Relaxed structures from a DFT study of a vacancy on C's site in SiC (P63mc); 4H polytype, hexagonal (h) C site

They can include metastable forms, forms that only their symmetry keeps from distorting, and reference structures, such as a clean host or a free molecule. Many lattices were held, and may come from another functional.

A supercell with the defect (35 C and 36 Si atoms, charge +2), relaxed in r2SCAN:
71
Lattice="9.228 0 0 4.614 7.9917 0 0 0 10.0714" pbc="T T T"
C 1.542 2.666 1.903
C 4.613 2.664 1.887
C 7.685 2.666 1.903
C 3.076 5.327 1.887
C 6.151 5.327 1.887
C 9.227 5.329 1.886
C 4.613 7.986 1.903
C 7.69 7.99 1.886
C 10.764 7.99 1.886
Si 9.227 1.775 2.372
Si 3.085 1.767 2.507
Si 6.141 1.767 2.506
Si 4.613 4.439 2.512
Si 7.692 4.453 2.507
Si 10.763 4.452 2.506
Si 6.164 7.099 2.506
Si 9.227 7.103 2.514
Si 12.29 7.099 2.507
C 3.068 1.764 4.404
C 6.158 1.764 4.402
C 4.613 4.439 4.41
C 7.703 4.439 4.404
C 10.751 4.439 4.402
C 6.158 7.115 4.402
C 9.227 7.103 4.41
C 12.297 7.115 4.404
Si 4.614 2.676 5.048
Si 3.086 5.32 5.048
Si 6.14 5.321 5.048
Si 9.227 5.34 5.05
Si 7.7 7.984 5.05
Si 10.754 7.985 5.05
Si 1.632 2.718 5.077
Si 7.594 2.718 5.077
Si 4.613 7.881 5.077
C 9.227 0.015 6.921
C 4.613 2.661 6.924
C 7.702 2.656 6.921
C 10.752 2.656 6.921
C 6.153 5.328 6.924
C 9.227 5.329 6.925
C 12.302 5.328 6.924
C 7.69 7.99 6.925
C 10.764 7.99 6.925
Si 1.549 0.88 7.56
Si 4.613 0.884 7.562
Si 7.677 0.881 7.56
Si 3.085 3.557 7.56
Si 6.142 3.557 7.56
Si 9.227 3.565 7.56
Si 4.613 6.204 7.56
Si 7.692 6.217 7.562
Si 10.762 6.217 7.562
C 1.538 0.887 9.447
C 4.613 0.887 9.448
C 7.689 0.887 9.447
C 9.227 3.552 9.447
C 7.69 6.215 9.448
C 10.765 6.215 9.448
C 3.074 3.55 9.451
C 6.153 3.55 9.451
C 4.613 6.217 9.451
Si 9.227 0.002 10.052
Si 4.613 2.657 10.07
Si 7.691 2.663 10.052
Si 10.763 2.662 10.052
Si 6.156 5.33 10.07
Si 9.227 5.333 10.068
Si 12.298 5.33 10.07
Si 7.694 7.988 10.068
Si 10.76 7.988 10.068

A supercell with the defect (127 C and 128 Si atoms, charge +2), relaxed in r2SCAN:
255
Lattice="12.304 0 0 6.152 10.6556 0 0 0 20.1428" pbc="T T T"
C 6.152 -0.001 1.886
C 1.542 2.666 1.901
C 4.613 2.663 1.887
C 7.69 2.663 1.888
C 10.762 2.667 1.903
C 3.075 5.327 1.887
C 6.151 5.327 1.888
C 9.228 5.327 1.888
C 12.303 5.33 1.886
C 4.614 7.992 1.888
C 7.69 7.991 1.888
C 10.766 7.991 1.886
C 13.841 7.992 1.886
C 6.152 10.651 1.904
C 9.229 10.654 1.886
C 15.378 10.654 1.886
Si 12.305 1.777 2.374
Si 3.089 1.768 2.505
Si 6.152 1.773 2.51
Si 9.216 1.768 2.505
Si 4.615 4.441 2.513
Si 7.689 4.441 2.513
Si 10.767 4.455 2.508
Si 13.841 4.455 2.506
Si 6.152 7.102 2.513
Si 9.231 7.106 2.513
Si 12.304 7.109 2.514
Si 15.378 7.106 2.511
Si 7.704 9.761 2.508
Si 10.771 9.765 2.514
Si 13.838 9.765 2.514
Si 16.905 9.761 2.506
C 3.067 1.764 4.403
C 6.154 1.772 4.408
C 9.24 1.765 4.403
C 4.615 4.441 4.41
C 7.693 4.441 4.41
C 10.779 4.437 4.405
C 13.828 4.438 4.403
C 6.154 7.106 4.41
C 9.232 7.106 4.41
C 12.305 7.105 4.411
C 15.378 7.107 4.408
C 7.694 9.781 4.406
C 10.767 9.768 4.411
C 13.843 9.768 4.41
C 16.915 9.784 4.403
Si 4.627 2.675 5.045
Si 7.677 2.676 5.045
Si 3.091 5.334 5.045
Si 6.153 5.329 5.039
Si 9.216 5.337 5.042
Si 12.303 5.343 5.049
Si 4.617 7.975 5.045
Si 7.691 7.977 5.042
Si 10.768 7.993 5.041
Si 13.839 7.994 5.041
Si 9.241 10.647 5.049
Si 15.366 10.647 5.049
Si 12.304 10.652 5.041
Si 1.631 2.717 5.076
Si 10.669 2.72 5.078
Si 6.152 10.543 5.079
C 3.078 -0.001 6.924
C 6.152 0 6.923
C 9.227 -0.001 6.924
C 12.304 0.017 6.92
C 4.613 2.662 6.923
C 7.691 2.663 6.923
C 10.78 2.656 6.92
C 13.83 2.657 6.92
C 6.152 5.328 6.922
C 9.23 5.328 6.921
C 12.304 5.33 6.924
C 15.378 5.328 6.922
C 7.691 7.993 6.921
C 10.767 7.992 6.923
C 13.842 7.992 6.923
C 16.917 7.993 6.922
Si 1.55 0.881 7.568
Si 4.618 0.885 7.564
Si 7.685 0.885 7.564
Si 10.753 0.881 7.568
Si 3.089 3.559 7.564
Si 6.151 3.554 7.563
Si 9.213 3.561 7.563
Si 12.304 3.565 7.568
Si 4.615 6.214 7.563
Si 7.688 6.214 7.562
Si 10.765 6.22 7.564
Si 13.841 6.22 7.564
Si 6.152 8.862 7.563
Si 9.232 8.876 7.564
Si 12.303 8.879 7.563
Si 15.375 8.876 7.564
C 1.536 0.887 9.447
C 4.612 0.886 9.449
C 7.688 0.886 9.449
C 10.764 0.887 9.446
C 3.072 3.549 9.446
C 9.229 3.549 9.445
C 12.302 3.55 9.447
C 6.15 3.55 9.448
C 4.612 6.214 9.448
C 7.688 6.214 9.447
C 10.764 6.215 9.449
C 13.84 6.214 9.449
C 6.15 8.881 9.445
C 9.227 8.878 9.449
C 12.302 8.878 9.449
C 15.378 8.878 9.449
Si -0.001 0 10.079
Si 1.537 2.663 10.079
Si 4.614 2.661 10.078
Si 7.688 2.661 10.077
Si 10.766 2.663 10.079
Si 6.151 5.327 10.078
Si 9.228 5.329 10.077
Si 12.303 5.33 10.079
Si 15.378 5.329 10.078
Si 7.692 7.991 10.077
Si 10.766 7.992 10.079
Si 13.84 7.992 10.079
Si 16.915 7.991 10.077
Si 9.229 10.653 10.079
Si 12.303 10.653 10.079
Si 15.377 10.653 10.079
C 0 0 11.959
C 3.075 0 11.96
C 6.152 0 11.96
C 9.228 0 11.96
C 1.538 2.664 11.959
C 4.613 2.664 11.959
C 7.69 2.664 11.959
C 10.766 2.664 11.959
C 3.076 5.327 11.959
C 6.152 5.328 11.96
C 9.228 5.327 11.959
C 12.304 5.327 11.96
C 4.615 7.992 11.959
C 7.689 7.992 11.959
C 10.766 7.992 11.96
C 13.842 7.992 11.96
Si 3.077 1.776 12.592
Si 6.153 1.777 12.592
Si 9.228 1.777 12.592
Si 12.305 1.777 12.592
Si 4.615 4.441 12.592
Si 7.69 4.441 12.592
Si 10.767 4.441 12.592
Si 13.843 4.441 12.592
Si 6.153 7.104 12.592
Si 9.229 7.104 12.592
Si 12.305 7.105 12.592
Si 15.381 7.105 12.592
Si 7.691 9.768 12.592
Si 10.767 9.768 12.592
Si 13.842 9.768 12.592
Si 16.918 9.768 12.592
C 3.078 1.778 14.484
C 6.154 1.778 14.484
C 9.23 1.778 14.484
C 12.306 1.778 14.484
C 4.616 4.442 14.484
C 7.692 4.442 14.484
C 10.768 4.442 14.484
C 13.844 4.442 14.484
C 6.154 7.105 14.484
C 9.23 7.105 14.484
C 12.306 7.106 14.484
C 15.382 7.105 14.484
C 7.692 9.769 14.484
C 10.768 9.769 14.484
C 13.844 9.77 14.484
C 16.92 9.769 14.484
Si 0.001 0 15.104
Si 3.077 0.001 15.105
Si 6.153 0.001 15.105
Si 9.229 0.001 15.105
Si 1.539 2.665 15.104
Si 4.615 2.665 15.105
Si 7.691 2.665 15.105
Si 10.767 2.665 15.104
Si 3.078 5.329 15.105
Si 6.153 5.329 15.106
Si 9.228 5.329 15.105
Si 12.305 5.329 15.105
Si 4.615 7.992 15.105
Si 7.691 7.992 15.105
Si 10.767 7.993 15.105
Si 13.843 7.993 15.105
C 0 0 16.996
C 3.077 0 16.995
C 6.152 0 16.995
C 9.228 0 16.995
C 1.538 2.664 16.996
C 4.614 2.664 16.996
C 7.69 2.664 16.996
C 10.766 2.664 16.996
C 3.076 5.328 16.996
C 6.152 5.328 16.996
C 9.228 5.328 16.996
C 12.304 5.329 16.995
C 4.615 7.992 16.996
C 7.69 7.992 16.996
C 10.766 7.992 16.994
C 13.842 7.992 16.995
Si 1.539 0.887 17.615
Si 4.614 0.887 17.62
Si 7.688 0.887 17.62
Si 10.764 0.887 17.615
Si 3.076 3.552 17.618
Si 6.151 3.552 17.621
Si 9.227 3.552 17.618
Si 12.303 3.553 17.615
Si 4.614 6.215 17.621
Si 7.689 6.215 17.621
Si 10.765 6.216 17.62
Si 13.842 6.216 17.62
Si 6.151 8.879 17.619
Si 9.228 8.878 17.62
Si 12.303 8.879 17.62
Si 15.379 8.878 17.62
C 1.537 0.886 19.52
C 4.612 0.886 19.518
C 7.688 0.886 19.518
C 10.763 0.886 19.52
C 3.075 3.551 19.523
C 6.15 3.55 19.52
C 9.226 3.551 19.524
C 12.302 3.552 19.52
C 4.612 6.214 19.52
C 7.688 6.214 19.52
C 10.764 6.215 19.518
C 13.84 6.214 19.518
C 6.15 8.877 19.524
C 9.226 8.877 19.518
C 12.302 8.878 19.518
C 15.378 8.877 19.518
Si -0.001 -0.001 20.114
Si 1.538 2.664 20.113
Si 4.616 2.661 20.135
Si 7.686 2.661 20.135
Si 10.765 2.664 20.114
Si 6.151 5.327 20.137
Si 9.227 5.331 20.136
Si 12.303 5.333 20.132
Si 15.379 5.33 20.135
Si 7.692 7.989 20.136
Si 10.766 7.992 20.135
Si 13.839 7.992 20.135
Si 16.914 7.989 20.136
Si 9.232 10.651 20.132
Si 12.303 10.653 20.135
Si 15.374 10.652 20.132

A supercell with the defect (35 C and 36 Si atoms, charge +2), relaxed in HSE06 with r2SCAN's correction to the forces for the k-mesh:
71
Lattice="9.2062 0 0 4.6031 7.9728 0 0 0 10.0483" pbc="T T T"
C 1.539 2.659 1.901
C 4.603 2.657 1.883
C 7.667 2.659 1.901
C 3.069 5.314 1.884
C 6.136 5.314 1.883
C 9.206 5.316 1.882
C 4.602 7.967 1.901
C 7.673 7.971 1.882
C 10.739 7.971 1.882
Si 9.209 1.773 2.367
Si 3.081 1.764 2.502
Si 6.129 1.764 2.501
Si 4.605 4.431 2.506
Si 7.676 4.445 2.501
Si 10.74 4.444 2.501
Si 6.153 7.084 2.501
Si 9.208 7.088 2.508
Si 12.264 7.084 2.501
C 3.065 1.765 4.394
C 6.152 1.765 4.392
C 4.609 4.435 4.399
C 7.692 4.434 4.394
C 10.731 4.434 4.392
C 6.15 7.106 4.392
C 9.212 7.093 4.4
C 12.275 7.106 4.394
Si 4.606 2.673 5.036
Si 3.081 5.311 5.036
Si 6.129 5.313 5.036
Si 9.209 5.332 5.038
Si 7.686 7.969 5.038
Si 10.732 7.97 5.038
Si 1.629 2.714 5.064
Si 7.581 2.715 5.065
Si 4.606 7.868 5.065
C 9.207 0.016 6.904
C 7.686 2.649 6.904
C 10.727 2.649 6.904
C 4.603 2.655 6.908
C 6.139 5.316 6.908
C 9.207 5.317 6.909
C 12.273 5.316 6.908
C 7.673 7.972 6.909
C 10.739 7.972 6.909
Si 1.543 0.877 7.544
Si 4.601 0.88 7.545
Si 7.658 0.877 7.544
Si 3.075 3.546 7.543
Si 6.126 3.546 7.543
Si 9.204 3.554 7.544
Si 4.6 6.188 7.543
Si 7.672 6.2 7.545
Si 10.735 6.2 7.545
C 1.528 0.88 9.427
C 4.596 0.88 9.426
C 7.665 0.88 9.427
C 3.06 3.537 9.429
C 6.132 3.537 9.429
C 9.2 3.538 9.427
C 4.596 6.198 9.429
C 7.665 6.196 9.427
C 10.734 6.196 9.427
Si 9.202 -0.001 10.03
Si 4.599 2.649 10.046
Si 7.67 2.655 10.03
Si 10.735 2.654 10.03
Si 6.139 5.316 10.046
Si 9.203 5.318 10.045
Si 12.266 5.316 10.046
Si 7.673 7.968 10.045
Si 10.732 7.968 10.045

A supercell with the defect (35 C and 36 Si atoms, charge +2), relaxed in PBEsol with r2SCAN's correction to the forces for the k-mesh:
71
Lattice="9.2371 0 0 4.6185 7.9995 0 0 0 10.0796" pbc="T T T"
C 1.544 2.668 1.908
C 4.618 2.667 1.888
C 7.692 2.669 1.908
C 3.08 5.332 1.888
C 6.157 5.331 1.888
C 9.237 5.334 1.887
C 4.618 7.993 1.908
C 7.699 7.998 1.888
C 10.775 7.998 1.887
Si 9.239 1.779 2.389
Si 3.092 1.77 2.509
Si 6.149 1.77 2.508
Si 4.621 4.446 2.513
Si 7.702 4.46 2.508
Si 10.776 4.46 2.508
Si 6.173 7.107 2.508
Si 9.239 7.112 2.516
Si 12.305 7.107 2.509
C 3.078 1.772 4.407
C 6.172 1.771 4.404
C 4.625 4.45 4.412
C 7.718 4.451 4.406
C 10.768 4.45 4.404
C 6.172 7.13 4.405
C 9.243 7.117 4.413
C 12.315 7.13 4.407
Si 1.63 2.721 5.078
Si 4.622 2.683 5.052
Si 7.614 2.721 5.077
Si 3.093 5.33 5.052
Si 6.149 5.331 5.052
Si 9.24 5.351 5.054
Si 4.621 7.902 5.077
Si 7.712 7.996 5.054
Si 10.767 7.996 5.054
C 9.237 0.017 6.927
C 4.619 2.664 6.93
C 7.713 2.657 6.926
C 10.762 2.658 6.927
C 6.16 5.333 6.93
C 9.238 5.334 6.931
C 12.315 5.334 6.93
C 7.699 7.998 6.931
C 10.775 7.998 6.931
Si 1.549 0.879 7.568
Si 4.616 0.882 7.568
Si 7.683 0.879 7.568
Si 3.085 3.557 7.565
Si 6.148 3.558 7.565
Si 9.235 3.566 7.568
Si 4.616 6.21 7.565
Si 7.698 6.221 7.568
Si 10.771 6.221 7.568
C 1.533 0.882 9.457
C 4.611 0.883 9.456
C 7.69 0.883 9.457
C 3.07 3.548 9.458
C 6.153 3.548 9.459
C 9.23 3.55 9.457
C 4.612 6.219 9.458
C 7.691 6.216 9.456
C 10.769 6.217 9.456
Si 9.232 0.001 10.064
Si 4.614 2.658 10.077
Si 7.697 2.663 10.064
Si 10.77 2.662 10.064
Si 6.159 5.333 10.077
Si 9.233 5.336 10.076
Si 12.307 5.333 10.076
Si 7.698 7.994 10.076
Si 10.768 7.994 10.076
